Relaxed structures from a DFT study of interstitial O at the metastable form of the Σ5 (310)[001] symmetric tilt grain boundary in θ-CuAl2

They can include metastable forms and reference structures, such as a clean host or a free molecule. Learned potentials proposed many of the starting structures, and made any amorphous part.

A slab (Al112Cu56O), relaxed in r2SCAN with the first 24 atoms held:
169
Lattice="9.5995 0 0 -2.3999 9.4891 0 0 0 39.15" pbc="T T F"
Al 1.202 6.825 18.48
Al 6.001 6.825 18.48
Al 1.202 3.579 18.765
Al 6.001 3.579 18.765
Cu 0.028 1.049 19.015
Cu 2.376 1.049 19.015
Cu 4.827 1.049 19.015
Cu 7.175 1.049 19.015
Al -1.198 5.928 19.406
Al 3.602 5.928 19.406
Al 3.602 2.924 19.927
Al 8.401 2.924 19.927
Al -1.198 8.62 20.423
Al 3.602 8.62 20.423
Al 1.202 2.212 21.069
Al 6.001 2.212 21.069
Al 3.602 0.432 21.234
Al 8.401 0.432 21.234
Cu 0.023 4.559 21.152
Cu 2.381 4.559 21.152
Cu 4.822 4.559 21.152
Cu 7.181 4.559 21.152
Al 1.202 6.794 21.172
Al 6.001 6.794 21.172
Al -1.205 6.84 6.474
Al 3.584 6.85 6.518
O 1.188 1.223 6.713
Al 1.18 7.179 7.493
Al 5.999 7.21 7.476
Cu 2.372 4.937 7.633
Cu 0.001 4.952 7.641
Al 1.19 2.649 7.705
Cu 4.785 4.987 7.665
Cu 7.204 5.003 7.674
Al -1.213 9.271 7.664
Al 3.598 8.962 8.119
Al 5.993 2.912 8.175
Al 3.501 3.371 9.178
Al 8.481 3.378 9.181
Al -1.195 6.636 9.226
Al 3.575 6.494 9.279
Cu 4.785 1.194 9.488
Cu 7.199 1.202 9.493
Cu 0.009 1.196 9.579
Cu 2.377 1.189 9.576
Al 1.178 8.504 9.806
Al 6.007 8.512 9.808
Al 1.183 5.265 9.89
Al 5.999 5.266 9.904
Al 5.987 2.831 11.067
Al 1.197 2.852 11.074
Al 3.589 9.143 11.14
Al -1.21 9.15 11.164
Cu -0.01 6.923 11.419
Cu 2.39 6.911 11.442
Cu 4.792 6.905 11.431
Cu 7.195 6.915 11.41
Al 3.582 4.636 11.629
Al 8.406 4.649 11.616
Al 3.598 1.504 11.746
Al 8.389 1.502 11.748
Al 1.195 8.564 12.938
Al 5.992 8.557 12.936
Al 1.185 5.341 13.022
Al 5.992 5.35 13.027
Cu -0.007 3.124 13.328
Cu 2.389 3.122 13.333
Cu 4.793 3.122 13.309
Cu 7.19 3.126 13.299
Al 5.992 0.875 13.545
Al 1.195 0.88 13.566
Al -1.204 7.152 13.645
Al 3.6 7.135 13.658
Al 3.594 1.517 14.886
Al 8.385 1.522 14.883
Al 3.595 4.738 14.903
Al 8.394 4.748 14.894
Cu -0.008 8.784 15.172
Cu 2.404 8.787 15.164
Cu 4.79 8.79 15.164
Cu 7.202 8.789 15.169
Al 1.201 6.543 15.443
Al 6.002 6.548 15.441
Al 1.198 3.386 15.572
Al 6 3.381 15.557
Al 1.201 0.954 16.745
Al 6 0.956 16.743
Al -1.205 7.307 16.878
Al 3.601 7.304 16.869
Cu -0.006 5.036 17.15
Cu 4.796 5.031 17.144
Cu 7.207 5.033 17.144
Al 3.607 2.716 17.244
Al 8.406 2.718 17.242
Cu 2.408 5.035 17.154
Al 1.202 9.153 17.332
Al 5.998 9.151 17.33
Al 3.602 2.856 22.686
Al 8.402 2.857 22.686
Al -1.195 6.097 22.709
Al 3.604 6.097 22.708
Cu 0.002 8.315 22.799
Cu 2.402 8.314 22.799
Cu 4.802 8.315 22.8
Cu 7.202 8.314 22.799
Al 1.2 0.981 23.333
Al 6 0.981 23.332
Al 1.198 4.269 23.367
Al 5.998 4.268 23.366
Al 3.601 0.33 24.541
Al 8.4 0.33 24.542
Al 1.202 6.723 24.465
Al 6.002 6.723 24.464
Cu 0 2.595 24.871
Cu 2.401 2.597 24.871
Cu 4.8 2.595 24.871
Cu 7.201 2.597 24.871
Al -1.202 4.852 25.117
Al 3.597 4.852 25.117
Al -1.2 8.041 25.105
Al 3.599 8.042 25.105
Al 1.205 0.941 26.384
Al 6.005 0.941 26.384
Al 1.198 4.174 26.489
Al 5.998 4.174 26.488
Cu -0.001 6.425 26.723
Cu 2.4 6.426 26.727
Cu 4.798 6.425 26.723
Cu 7.2 6.427 26.727
Al 1.198 8.658 26.969
Al 5.998 8.658 26.97
Al 3.603 2.339 27.085
Al 8.403 2.338 27.085
Al -1.198 4.766 28.263
Al 3.601 4.766 28.263
Al -1.195 7.962 28.38
Al 3.605 7.962 28.379
Cu 0.007 0.707 28.609
Cu 2.4 0.707 28.608
Cu 4.807 0.706 28.608
Cu 7.2 0.707 28.609
Al 1.2 2.945 28.88
Al 6 2.945 28.88
Al 1.198 6.12 28.97
Al 5.998 6.121 28.97
Al 1.205 8.572 30.132
Al 6.005 8.571 30.132
Al 3.601 2.265 30.178
Al 8.401 2.265 30.178
Cu -0.004 4.492 30.514
Cu 2.406 4.492 30.514
Cu 4.795 4.492 30.513
Cu 7.205 4.492 30.514
Al -1.2 6.724 30.802
Al 3.599 6.724 30.801
Al 1.203 0.366 30.868
Al 6.002 0.366 30.868
Al 1.205 2.79 32.009
Al 6.004 2.791 32.01
Al 1.201 6.123 31.968
Al 6 6.124 31.966
Cu 0.013 8.259 32.358
Cu 2.391 8.258 32.358
Cu 4.812 8.259 32.358
Cu 7.191 8.258 32.358
Al 3.606 0.94 32.565
Al 8.405 0.94 32.566
Al 3.604 3.66 32.63
Al 8.404 3.66 32.63

A slab (Al112Cu56O), relaxed in r2SCAN with the first 24 atoms held:
169
Lattice="9.5995 0 0 -2.3999 9.4891 0 0 0 39.15" pbc="T T F"
Al 1.202 6.825 18.48
Al 6.001 6.825 18.48
Al 1.202 3.579 18.765
Al 6.001 3.579 18.765
Cu 0.028 1.049 19.015
Cu 2.376 1.049 19.015
Cu 4.827 1.049 19.015
Cu 7.175 1.049 19.015
Al -1.198 5.928 19.406
Al 3.602 5.928 19.406
Al 3.602 2.924 19.927
Al 8.401 2.924 19.927
Al -1.198 8.62 20.423
Al 3.602 8.62 20.423
Al 1.202 2.212 21.069
Al 6.001 2.212 21.069
Al 3.602 0.432 21.234
Al 8.401 0.432 21.234
Cu 0.023 4.559 21.152
Cu 2.381 4.559 21.152
Cu 4.822 4.559 21.152
Cu 7.181 4.559 21.152
Al 1.202 6.794 21.172
Al 6.001 6.794 21.172
Al -1.208 6.894 6.513
Al 3.591 6.894 6.514
Al 1.19 7.23 7.511
Al 5.991 7.229 7.511
Cu -0.008 5.014 7.655
Cu 2.391 5.014 7.652
Cu 4.792 5.014 7.655
Cu 7.191 5.014 7.651
Al 1.192 2.911 8.122
Al 5.992 2.911 8.121
Al -1.193 8.996 8.102
Al 3.607 8.996 8.103
Al 3.593 3.432 9.231
Al 8.392 3.432 9.231
Al -1.207 6.538 9.286
Al 3.592 6.538 9.287
Cu -0.002 1.213 9.485
Cu 2.393 1.217 9.486
Cu 4.798 1.214 9.485
Cu 7.193 1.216 9.486
Al 1.196 8.521 9.842
Al 5.995 8.52 9.841
Al 1.195 5.283 9.908
Al 5.995 5.283 9.906
Al 1.193 2.846 11.064
Al 5.994 2.846 11.063
Al -1.207 9.163 11.144
Al 3.593 9.162 11.144
Cu -0.005 6.918 11.447
Cu 2.395 6.917 11.449
Cu 4.794 6.918 11.447
Cu 7.195 6.917 11.449
Al 3.597 4.65 11.647
Al 8.396 4.65 11.649
Al 3.597 1.508 11.716
Al 8.396 1.507 11.717
Al 1.195 8.573 12.939
Al 5.995 8.572 12.94
Al 1.192 5.341 13.037
Al 5.991 5.341 13.037
Cu -0.004 3.111 13.313
Cu 2.391 3.114 13.31
Cu 4.796 3.111 13.312
Cu 7.191 3.113 13.31
Al 1.195 0.871 13.553
Al 5.996 0.871 13.554
Al -1.2 7.139 13.667
Al 3.599 7.139 13.667
Al 3.591 1.517 14.884
Al 8.39 1.518 14.885
Al 3.596 4.732 14.898
Al 8.396 4.731 14.898
Cu -0.008 8.789 15.168
Cu 2.404 8.788 15.167
Cu 4.791 8.788 15.168
Cu 7.203 8.787 15.167
Al 1.199 6.545 15.448
Al 6 6.546 15.449
Al 1.201 3.381 15.561
Al 6.001 3.38 15.561
Al 1.201 0.955 16.745
Al 6 0.956 16.745
Al -1.201 7.306 16.877
Al 3.599 7.304 16.875
Cu -0.005 5.031 17.147
Cu 2.409 5.032 17.149
Cu 4.796 5.031 17.145
Cu 7.208 5.032 17.149
Al 3.604 2.716 17.241
Al 8.405 2.716 17.241
Al 1.201 9.152 17.331
Al 6.001 9.153 17.331
Al 3.6 2.857 22.688
Al 8.401 2.852 22.691
Al -1.194 6.103 22.701
Al 3.608 6.101 22.705
Cu 0.001 8.324 22.797
Cu 2.403 8.319 22.795
Cu 4.803 8.32 22.798
Cu 7.203 8.32 22.8
Al 1.196 0.988 23.336
Al 6.002 0.985 23.336
Al 1.197 4.265 23.367
Al 5.995 4.269 23.367
Al 1.202 6.731 24.448
Al 3.605 0.335 24.54
Al 5.999 6.727 24.452
Al 8.401 0.331 24.551
Cu -0.001 2.596 24.881
Cu 2.398 2.594 24.88
Cu 4.792 2.598 24.868
Cu 7.198 2.599 24.882
Al -1.203 4.858 25.103
Al 3.594 4.857 25.114
Al 3.599 8.046 25.098
Al -1.2 8.074 25.103
Al 5.998 0.939 26.384
Al 1.201 0.955 26.433
Al 1.204 4.195 26.472
Al 5.983 4.201 26.455
Cu 2.407 6.439 26.717
Cu 4.793 6.443 26.724
Cu 7.193 6.447 26.696
Cu 0.002 6.458 26.682
Al 1.215 8.683 26.982
Al 6.004 8.681 26.997
Al 3.605 2.33 27.101
Al 8.402 2.326 27.087
Al -1.189 4.797 28.192
Al 3.616 4.763 28.281
Al -1.193 8.019 28.289
Al 3.626 7.949 28.418
Cu 4.831 0.7 28.629
Cu 7.205 0.702 28.625
Cu 0.028 0.742 28.719
Cu 2.406 0.719 28.688
Al 5.962 2.974 28.818
Al 1.252 2.974 28.859
Al 1.235 6.1 28.92
Al 5.981 6.135 28.96
Al 8.35 2.414 30.015
Al 1.24 8.548 30.134
Al 3.652 2.219 30.223
Al 6.083 8.563 30.168
Cu 0.022 4.531 30.412
Cu 7.242 4.555 30.425
Cu 2.44 4.427 30.558
Cu 4.849 4.425 30.573
Al -1.147 6.796 30.627
Al 3.693 6.648 30.825
Al 6.07 0.405 30.913
Al 1.226 0.461 31.068
Al 1.25 6.131 31.962
Al 6.013 5.991 32.118
O 0.374 1.692 32.209
Al 6.397 2.982 32.23
Cu 2.503 8.189 32.325
Al 1.036 3.359 32.39
Cu 7.271 8.088 32.388
Cu 0.075 8.233 32.352
Cu 4.909 8.221 32.357
Al 3.82 0.818 32.588
Al 3.707 3.46 32.642
Al 8.347 0.93 32.658
Al -1.161 5.01 32.751

A slab (Al112Cu56O), relaxed in r2SCAN with the first 24 atoms held:
169
Lattice="9.5995 0 0 -2.3999 9.4891 0 0 0 39.15" pbc="T T F"
Al 1.202 6.825 18.48
Al 6.001 6.825 18.48
Al 1.202 3.579 18.765
Al 6.001 3.579 18.765
Cu 0.028 1.049 19.015
Cu 2.376 1.049 19.015
Cu 4.827 1.049 19.015
Cu 7.175 1.049 19.015
Al -1.198 5.928 19.406
Al 3.602 5.928 19.406
Al 3.602 2.924 19.927
Al 8.401 2.924 19.927
Al -1.198 8.62 20.423
Al 3.602 8.62 20.423
Al 1.202 2.212 21.069
Al 6.001 2.212 21.069
Al 3.602 0.432 21.234
Al 8.401 0.432 21.234
Cu 0.023 4.559 21.152
Cu 2.381 4.559 21.152
Cu 4.822 4.559 21.152
Cu 7.181 4.559 21.152
Al 1.202 6.794 21.172
Al 6.001 6.794 21.172
Al -1.212 6.895 6.514
Al 3.587 6.895 6.514
Al 1.187 7.229 7.512
Al 5.987 7.231 7.51
Cu -0.012 5.014 7.656
Cu 2.389 5.014 7.653
Cu 4.788 5.014 7.655
Cu 7.188 5.015 7.652
Al 1.188 2.911 8.124
Al 5.988 2.911 8.122
Al -1.201 8.997 8.103
Al 3.6 8.997 8.102
Al 3.589 3.432 9.232
Al 8.388 3.432 9.232
Al -1.21 6.537 9.287
Al 3.589 6.538 9.287
Cu -0.006 1.214 9.486
Cu 2.389 1.216 9.487
Cu 4.794 1.214 9.484
Cu 7.189 1.217 9.486
Al 1.192 8.521 9.842
Al 5.991 8.521 9.841
Al 1.192 5.283 9.908
Al 5.992 5.283 9.907
Al 1.19 2.846 11.064
Al 5.99 2.846 11.063
Al -1.211 9.163 11.145
Al 3.589 9.163 11.143
Cu -0.008 6.918 11.447
Cu 2.392 6.918 11.449
Cu 4.792 6.918 11.446
Cu 7.192 6.918 11.449
Al 3.594 4.65 11.648
Al 8.394 4.651 11.649
Al 3.594 1.509 11.717
Al 8.393 1.509 11.716
Al 1.193 8.573 12.94
Al 5.993 8.574 12.94
Al 1.189 5.342 13.038
Al 5.989 5.342 13.039
Cu -0.006 3.112 13.313
Cu 2.388 3.115 13.311
Cu 4.793 3.112 13.313
Cu 7.188 3.114 13.31
Al 1.194 0.872 13.554
Al 5.993 0.871 13.551
Al -1.203 7.141 13.667
Al 3.597 7.141 13.666
Al 3.589 1.519 14.886
Al 8.389 1.517 14.884
Al 3.594 4.734 14.898
Al 8.394 4.732 14.898
Cu -0.01 8.789 15.168
Cu 2.402 8.79 15.167
Cu 4.79 8.789 15.167
Cu 7.202 8.789 15.167
Al 1.199 6.548 15.45
Al 5.999 6.547 15.45
Al 1.198 3.38 15.562
Al 5.998 3.381 15.561
Al 1.2 0.955 16.746
Al 6 0.955 16.745
Al -1.203 7.309 16.881
Al 3.597 7.305 16.874
Cu -0.006 5.032 17.146
Cu 2.407 5.032 17.149
Cu 4.795 5.032 17.146
Cu 7.207 5.032 17.149
Al 3.604 2.717 17.243
Al 8.403 2.717 17.241
Al 1.2 9.153 17.331
Al 6 9.153 17.33
Al 3.603 2.858 22.684
Al 8.401 2.853 22.686
Al -1.196 6.098 22.703
Al 3.603 6.092 22.715
Cu 0.001 8.316 22.793
Cu 2.405 8.314 22.796
Cu 4.802 8.312 22.802
Cu 7.199 8.309 22.808
Al 1.194 0.982 23.329
Al 6.004 0.981 23.334
Al 1.199 4.261 23.363
Al 6 4.274 23.369
Al 3.601 0.346 24.513
Al 8.397 0.329 24.543
Al 1.209 6.723 24.45
Al 6.002 6.723 24.483
Cu 0 2.586 24.872
Cu 2.404 2.603 24.869
Cu 4.804 2.603 24.871
Cu 7.199 2.595 24.875
Al -1.211 4.845 25.105
Al 3.598 4.86 25.134
Al -1.2 8.043 25.105
Al 3.6 8.045 25.11
Al 1.218 0.944 26.391
Al 6.004 0.949 26.409
Al 1.194 4.173 26.474
Al 6.002 4.176 26.498
Cu 0 6.409 26.676
Cu 4.802 6.438 26.73
Cu 2.39 6.451 26.746
Cu 7.214 6.427 26.765
Al 1.225 8.704 26.91
Al 5.992 8.665 26.976
Al 3.619 2.341 27.086
Al 8.413 2.28 27.083
Al 8.383 4.666 28.234
Al 3.625 4.769 28.242
Al -1.127 7.999 28.299
Al 3.605 7.961 28.398
Cu 0.038 0.666 28.647
Cu 4.809 0.692 28.644
Cu 7.203 0.697 28.649
Cu 2.418 0.754 28.629
Al 1.202 2.942 28.87
Al 6.022 2.935 28.918
Al 1.149 5.975 28.91
Al 5.999 6.136 28.975
O 0.03 7.317 29.673
Al 8.408 2.208 30.246
Al 3.612 2.299 30.233
Al 6.007 8.585 30.167
Al 1.207 8.709 30.268
Cu 2.41 4.526 30.456
Cu 4.814 4.519 30.485
Cu 7.255 4.521 30.523
Cu 0.035 4.381 30.587
Al 3.574 6.742 30.817
Al 1.217 0.465 30.98
Al 6.044 0.469 30.969
Al -0.973 6.57 31.143
Al 6.012 6.122 31.978
Al 1.302 2.833 32.14
Al 5.929 2.934 32.121
Cu 7.26 8.213 32.327
Al 1.398 5.892 32.386
Cu 2.423 8.264 32.384
Cu 4.848 8.261 32.376
Cu 0.081 8.297 32.532
Al 8.494 0.891 32.647
Al 3.659 1.058 32.672
Al 8.418 3.609 32.687
Al 3.583 4.053 32.705
